Relaxed structures: Pnna GeAsSe(001) on Pbca HfO2(010)

1 cell of GeAsSe(001) on 2 of HfO2(010), with [100] along [100]; the film is strained by +2.3% and −1.1% in the plane and −0.3% along its normal. The learned potential PET-MAD placed the film on the substrate, for up to three pairs of terminations. DFT then relaxed up to 6 Å on each side of the interface, with the rest of the substrate held and the rest of the film rigid, and the same atoms of each slab alone.

The interface (16 As, 16 Ge, 32 Hf, 64 O and 16 Se atoms), relaxed in r2SCAN+rVV10:
144
Lattice="5.037 0 0 0 10.4276 0 0 0 56" pbc="T T F"
O 2.057 3.417 6.994
O 4.573 4.408 6.997
O 2.057 8.63 6.994
O 4.573 9.621 6.997
Hf 3.691 2.945 8.002
Hf 1.172 4.876 8.001
Hf 3.691 8.159 8.002
Hf 1.172 10.09 8.001
O 2.486 1.197 8.81
O 5.004 1.41 8.81
O 2.486 6.411 8.81
O 5.004 6.624 8.81
O 0.038 3.901 9.423
O 2.557 3.92 9.422
O 0.038 9.114 9.423
O 2.557 9.134 9.422
Hf 3.79 0.231 10.258
Hf 1.271 2.375 10.258
Hf 3.79 5.445 10.258
Hf 1.271 7.589 10.258
O 0.634 0.657 11.2
O 3.152 1.951 11.202
O 0.634 5.871 11.2
O 3.152 7.165 11.202
O 0.655 3.249 12.016
O 3.173 4.573 12.016
O 0.655 8.463 12.016
O 3.173 9.787 12.016
Hf 3.807 2.79 12.957
Hf 1.288 5.031 12.957
Hf 3.807 8.004 12.957
Hf 1.288 10.245 12.957
O 5.025 1.242 13.871
O 2.506 1.365 13.871
O 5.025 6.456 13.871
O 2.506 6.578 13.871
O 2.531 3.849 14.34
O 0.012 3.972 14.34
O 2.531 9.063 14.34
O 0.012 9.185 14.34
Hf 3.749 0.183 15.254
Hf 1.23 2.424 15.254
Hf 3.749 5.397 15.254
Hf 1.23 7.638 15.254
O 1.856 0.645 16.188
O 4.375 1.962 16.188
O 1.856 5.859 16.188
O 4.375 7.176 16.188
O 1.856 3.252 17.007
O 4.375 4.569 17.007
O 1.856 8.466 17.007
O 4.375 9.783 17.007
Hf 3.749 2.79 17.941
Hf 1.23 5.031 17.941
Hf 3.749 8.004 17.941
Hf 1.23 10.245 17.941
O 2.531 1.242 18.855
O 0.012 1.365 18.855
O 2.531 6.456 18.855
O 0.012 6.578 18.855
O 5.025 3.849 19.324
O 2.506 3.972 19.324
O 5.025 9.063 19.324
O 2.506 9.185 19.324
Hf 3.807 0.183 20.238
Hf 1.288 2.424 20.238
Hf 3.807 5.397 20.238
Hf 1.288 7.638 20.238
O 0.665 0.638 21.167
O 3.185 1.969 21.165
O 0.659 5.856 21.173
O 3.176 7.178 21.175
O 0.649 3.264 21.99
O 3.163 4.565 21.988
O 0.636 8.469 21.988
O 3.162 9.77 21.99
Hf 3.794 2.832 22.918
Hf 1.278 5.015 22.936
Hf 3.789 8.029 22.943
Hf 1.27 10.192 22.925
O 0.032 1.283 23.757
O 2.548 1.314 23.758
O 0.036 6.511 23.791
O 2.555 6.533 23.787
O 2.491 3.79 24.346
O 5.013 4.026 24.345
O 2.481 9.012 24.358
O 4.999 9.241 24.366
Hf 3.689 0.305 25.173
Hf 1.176 2.314 25.15
Hf 3.709 5.522 25.216
Hf 1.177 7.499 25.259
O 1.942 0.692 26.106
O 4.43 1.961 26.06
O 1.936 5.879 26.11
O 4.47 7.103 26.159
Se 2.306 8.361 27.91
Se 3.72 4.545 27.998
As 4.719 0.382 28.156
As 1.381 2.182 28.203
Ge 3.005 6.472 29.192
Ge 0.292 3.826 29.646
Ge 0.736 9.123 29.572
Ge 3.053 1.249 29.756
As 4.641 7.35 30.84
As 1.371 5.656 30.872
Se 2.131 10.084 31.248
Se 3.919 2.833 31.289
Se 1.394 2.87 33.833
Se 4.641 10.1 33.838
As 3.869 5.577 34.046
As 2.167 7.383 34.058
Ge 0.502 1.271 35.324
Ge 2.791 3.879 35.48
Ge 3.245 9.089 35.483
Ge 0.5 6.471 35.64
As 2.172 0.369 36.916
As 3.868 2.175 36.916
Se 1.401 4.882 37.138
Se 4.645 8.075 37.126
Se 3.93 4.886 39.74
Se 2.139 8.082 39.734
As 4.704 0.361 39.951
As 1.361 2.172 39.958
Ge 3.03 6.483 41.229
Ge 0.284 3.873 41.393
Ge 0.746 9.09 41.388
Ge 3.03 1.257 41.543
As 1.365 5.579 42.817
As 4.702 7.383 42.814
Se 3.923 2.856 43.032
Se 2.134 10.095 43.043
Se 1.375 2.919 45.649
Se 4.67 10.065 45.656
As 3.878 5.603 45.943
As 2.165 7.386 45.944
Ge 0.507 1.281 47.103
Ge 2.773 3.882 47.325
Ge 3.272 9.105 47.331
Ge 0.501 6.495 47.543
As 2.165 0.401 48.715
As 3.882 2.158 48.712
Se 1.407 4.88 49.004
Se 4.641 8.106 49.011

The strained slab of Pnna GeAsSe(001) alone (16 As, 16 Ge and 16 Se atoms), relaxed in r2SCAN+rVV10:
48
Lattice="5.037 0 0 0 10.4276 0 0 0 34.56" pbc="T T F"
Se 3.906 4.848 6.708
Se 2.112 8.106 6.708
As 4.668 0.383 6.999
As 1.351 2.142 6.999
Ge 3.009 6.477 8.163
Ge 0.253 3.866 8.382
Ge 0.729 9.085 8.383
Ge 3.01 1.264 8.61
As 1.347 5.593 9.772
As 4.668 7.361 9.773
Se 3.893 2.905 10.057
Se 2.127 10.05 10.056
Se 1.39 2.854 12.677
Se 4.638 10.084 12.682
As 3.865 5.562 12.89
As 2.164 7.367 12.902
Ge 0.498 1.256 14.168
Ge 2.787 3.864 14.324
Ge 3.241 9.073 14.327
Ge 0.496 6.456 14.484
As 2.168 0.354 15.759
As 3.864 2.16 15.759
Se 1.397 4.867 15.982
Se 4.641 8.06 15.97
Se 3.927 4.871 18.584
Se 2.136 8.066 18.578
As 4.7 0.346 18.795
As 1.357 2.157 18.802
Ge 3.026 6.467 20.073
Ge 0.281 3.858 20.237
Ge 0.742 9.075 20.232
Ge 3.026 1.242 20.387
As 1.361 5.564 21.661
As 4.698 7.368 21.658
Se 3.919 2.841 21.876
Se 2.13 10.079 21.887
Se 1.371 2.904 24.493
Se 4.667 10.05 24.5
As 3.874 5.588 24.787
As 2.161 7.371 24.787
Ge 0.504 1.266 25.946
Ge 2.769 3.866 26.168
Ge 3.268 9.09 26.175
Ge 0.498 6.48 26.387
As 2.161 0.386 27.559
As 3.878 2.143 27.555
Se 1.403 4.865 27.848
Se 4.637 8.091 27.854
